Relaxed structures: Fm-3m Ar(100) on R-3 CaPtF6(10-11)

8 cells of Ar(100) on 4 of CaPtF6(10-11), with [010] along [1-210]; the film is strained by +0.3% and −2.1% in the plane and +1.8% along its normal. The learned potential PET-MAD placed the film on the substrate, for up to three pairs of terminations. DFT then relaxed up to 6 Å on each side of the interface, with the rest of the substrate held and the rest of the film rigid, and the same atoms of each slab alone.

The interface (Ar56Ca20F120Pt20), relaxed in r2SCAN+rVV10:
216
Lattice="-10.1351 0 0 5.0675 -10.3845 0 0 0 53.76" pbc="T T F"
F -0.955 -7.54 7.092
F -3.489 -2.348 7.092
F -4.554 -7.399 7.397
F -7.087 -2.206 7.397
F 0.954 -9.541 7.576
F -1.58 -4.349 7.576
Ca -2.616 -6.323 7.997
Ca -5.15 -1.13 7.997
F -4.03 -10.017 8.29
F 1.327 -6.794 8.338
F -6.564 -4.825 8.29
F -1.207 -1.602 8.338
Pt 0.078 -8.173 8.634
Pt -2.456 -2.981 8.634
F 3.46 -9.086 8.734
F 0.926 -3.894 8.734
F -1.179 -9.74 8.952
Pt -4.874 -8.463 9.017
F -3.712 -4.548 8.952
Pt -7.408 -3.271 9.017
F -3.042 -7.963 9.485
F -5.576 -2.771 9.485
F -0.847 -6.72 9.616
F -3.381 -1.528 9.616
F -5.633 -6.869 9.859
F -8.167 -1.677 9.859
F 0.983 -8.87 10.191
F -1.551 -3.678 10.191
F -4.938 -9.453 10.674
F -7.472 -4.26 10.674
Ca -2.653 -10.095 10.778
Ca 2.757 -10.128 10.768
Ca -5.187 -4.903 10.778
Ca 0.223 -4.936 10.768
F 1.752 -6.455 11.224
F -0.782 -1.263 11.224
F -3.273 -6.112 11.309
F -5.806 -0.92 11.309
F -1.701 -8.405 11.972
F -4.235 -3.213 11.972
F 3.377 -8.425 12.06
F 0.843 -3.232 12.06
F -6.037 -5.79 12.679
F -0.97 -5.79 12.679
F -8.571 -0.597 12.679
F -3.504 -0.597 12.679
Pt -2.534 -6.924 12.923
Pt 2.534 -6.924 12.923
Pt -5.068 -1.732 12.923
Pt 0 -1.732 12.923
F -4.098 -8.058 13.167
F 0.97 -8.058 13.167
F -6.631 -2.866 13.167
F -1.564 -2.866 13.167
F -3.389 -5.444 13.856
F 1.678 -5.444 13.856
F -5.923 -0.252 13.856
F -0.856 -0.252 13.856
F -1.825 -7.64 14.589
F 3.242 -7.64 14.589
F -4.359 -2.448 14.589
F 0.708 -2.448 14.589
Ca -5.068 -8.902 15.028
Ca 0 -8.902 15.028
Ca -7.601 -3.709 15.028
Ca -2.534 -3.709 15.028
F -3.242 -10.163 15.468
F 1.826 -10.163 15.468
F -5.776 -4.971 15.468
F -0.708 -4.971 15.468
F -4.212 -7.167 16.201
F 0.856 -7.167 16.201
F -6.746 -1.975 16.201
F -1.678 -1.975 16.201
F -0.97 -9.745 16.89
F 4.098 -9.745 16.89
F -3.504 -4.553 16.89
F 1.564 -4.553 16.89
Pt -5.068 -5.687 17.134
Pt 0 -5.687 17.134
Pt -7.601 -0.495 17.134
Pt -2.534 -0.495 17.134
F -6.631 -6.821 17.378
F -1.564 -6.821 17.378
F -9.165 -1.629 17.378
F -4.098 -1.629 17.378
F -3.389 -9.4 18.067
F 1.678 -9.4 18.067
F -5.923 -4.207 18.067
F -0.856 -4.207 18.067
F -4.359 -6.404 18.8
F 0.708 -6.404 18.8
F -6.893 -1.212 18.8
F -1.826 -1.212 18.8
Ca -2.534 -7.665 19.239
Ca 2.534 -7.665 19.239
Ca -5.067 -2.473 19.239
Ca 0 -2.473 19.239
F -5.776 -8.927 19.678
F -0.708 -8.927 19.678
F -8.31 -3.734 19.678
F -3.242 -3.734 19.678
F -6.746 -5.931 20.412
F -1.678 -5.931 20.412
F -9.279 -0.738 20.412
F -4.212 -0.738 20.412
F -3.504 -8.509 21.101
F 1.564 -8.509 21.101
F -6.037 -3.317 21.101
F -0.97 -3.317 21.101
Pt -5.067 -9.643 21.345
Pt 0 -9.643 21.345
Pt -7.601 -4.451 21.345
Pt -2.534 -4.451 21.345
F -4.098 -5.585 21.589
F 0.97 -5.585 21.589
F -6.631 -0.393 21.589
F -1.564 -0.393 21.589
F -5.908 -8.142 22.213
F -8.437 -2.952 22.218
F -0.828 -8.168 22.308
F -3.359 -2.975 22.31
F -4.292 -10.137 23.038
F -1.792 -5.258 22.958
F -6.811 -4.937 23.034
F -4.332 -0.06 22.963
Ca 0.11 -6.477 23.486
Ca -5.278 -6.441 23.508
Ca -2.416 -1.279 23.499
Ca -7.811 -1.243 23.51
F -0.161 -1.96 23.597
F 2.38 -7.093 23.654
F -3.51 -7.708 24.072
F -6.068 -2.536 24.098
F 3.095 -9.692 24.387
F 0.575 -4.544 24.46
F -1.663 -9.853 24.674
F -4.23 -4.683 24.729
F -2.034 -3.462 24.849
F 0.515 -8.61 24.876
Pt 2.362 -8.119 25.291
F -1.357 -6.814 25.328
Pt -0.199 -2.938 25.262
F -3.905 -1.641 25.319
F -5.96 -7.502 25.525
F -8.532 -2.291 25.512
Pt -2.597 -8.394 25.629
Pt -5.157 -3.202 25.663
F -3.852 -9.773 25.921
F -6.416 -4.564 26.001
F -1.047 -1.374 25.966
F 1.564 -6.591 26.113
Ca 0.12 -10.255 26.363
Ca -2.442 -5.057 26.378
F -3.487 -7.034 26.684
F -6.046 -1.817 26.683
F 2.096 -9.226 26.889
F -0.481 -3.987 26.899
F -1.574 -9.023 27.17
F -4.119 -3.807 27.209
Ar -9.283 -0.88 28.744
Ar -4.391 -0.639 29.408
Ar 0.677 -6.086 29.574
Ar -4.27 -5.919 29.815
Ar -6.853 -3.386 29.759
Ar 3.416 -8.617 29.86
Ar -1.786 -3.29 29.853
Ar -1.928 -8.61 30.194
Ar -6.899 -5.956 32.548
Ar 0.745 -8.565 32.598
Ar -1.801 -5.937 32.618
Ar -4.358 -3.36 32.568
Ar 0.728 -3.379 32.571
Ar -6.886 -0.813 32.615
Ar -1.818 -0.784 32.584
Ar -4.392 -8.54 32.692
Ar -1.821 -8.559 35.245
Ar 3.247 -8.559 35.245
Ar -4.354 -5.963 35.245
Ar 0.713 -5.963 35.245
Ar -6.888 -3.367 35.245
Ar -1.821 -3.367 35.245
Ar -9.422 -0.771 35.245
Ar -4.354 -0.771 35.245
Ar -4.354 -8.559 37.88
Ar 0.713 -8.559 37.88
Ar -6.888 -5.963 37.88
Ar -1.821 -5.963 37.88
Ar -4.354 -3.367 37.88
Ar 0.713 -3.367 37.88
Ar -6.888 -0.771 37.88
Ar -1.821 -0.771 37.88
Ar -1.821 -8.559 40.514
Ar 3.247 -8.559 40.514
Ar -4.354 -5.963 40.514
Ar 0.713 -5.963 40.514
Ar -6.888 -3.367 40.514
Ar -1.821 -3.367 40.514
Ar -9.422 -0.771 40.514
Ar -4.354 -0.771 40.514
Ar -4.359 -8.567 43.334
Ar 0.708 -8.567 43.334
Ar -6.893 -5.97 43.334
Ar -1.826 -5.97 43.334
Ar -4.359 -3.374 43.334
Ar 0.708 -3.374 43.334
Ar -6.893 -0.778 43.334
Ar -1.826 -0.778 43.334
Ar -1.839 -8.584 46.101
Ar 3.229 -8.584 46.101
Ar -4.373 -5.988 46.101
Ar 0.695 -5.988 46.101
Ar -6.906 -3.392 46.101
Ar -1.839 -3.392 46.101
Ar -9.44 -0.796 46.101
Ar -4.373 -0.796 46.101

The strained slab of Fm-3m Ar(100) alone (Ar56), relaxed in r2SCAN+rVV10:
56
Lattice="-10.1351 0 0 5.0675 -10.3845 0 0 0 30.24" pbc="T T F"
Ar -1.807 -8.573 6.923
Ar -4.343 -5.969 6.946
Ar 0.722 -5.975 6.947
Ar -6.87 -3.385 6.944
Ar -1.812 -3.376 6.949
Ar -9.399 -0.781 6.949
Ar 3.257 -8.562 6.952
Ar -4.341 -0.777 6.952
Ar -4.332 -8.554 9.717
Ar 0.74 -8.549 9.714
Ar -6.859 -5.951 9.706
Ar -1.796 -5.961 9.709
Ar -4.322 -3.362 9.709
Ar 0.729 -3.358 9.711
Ar -6.868 -0.757 9.716
Ar -1.8 -0.769 9.708
Ar -1.78 -8.532 12.461
Ar 3.287 -8.532 12.461
Ar -4.314 -5.936 12.461
Ar 0.754 -5.936 12.461
Ar -6.848 -3.34 12.461
Ar -1.78 -3.34 12.461
Ar -9.381 -0.743 12.461
Ar -4.314 -0.743 12.461
Ar -4.314 -8.532 15.096
Ar 0.754 -8.532 15.096
Ar -6.848 -5.936 15.096
Ar -1.78 -5.936 15.096
Ar -4.314 -3.34 15.096
Ar 0.754 -3.34 15.096
Ar -6.848 -0.743 15.096
Ar -1.78 -0.743 15.096
Ar -1.78 -8.532 17.73
Ar 3.287 -8.532 17.73
Ar -4.314 -5.936 17.73
Ar 0.754 -5.936 17.73
Ar -6.848 -3.34 17.73
Ar -1.78 -3.34 17.73
Ar -9.381 -0.743 17.73
Ar -4.314 -0.743 17.73
Ar -4.319 -8.539 20.55
Ar 0.749 -8.539 20.55
Ar -6.853 -5.943 20.55
Ar -1.785 -5.943 20.55
Ar -4.319 -3.347 20.55
Ar 0.749 -3.347 20.55
Ar -6.853 -0.751 20.55
Ar -1.785 -0.751 20.55
Ar -1.798 -8.556 23.317
Ar 3.269 -8.556 23.317
Ar -4.332 -5.96 23.317
Ar 0.736 -5.96 23.317
Ar -6.866 -3.364 23.317
Ar -1.798 -3.364 23.317
Ar -9.4 -0.768 23.317
Ar -4.332 -0.768 23.317
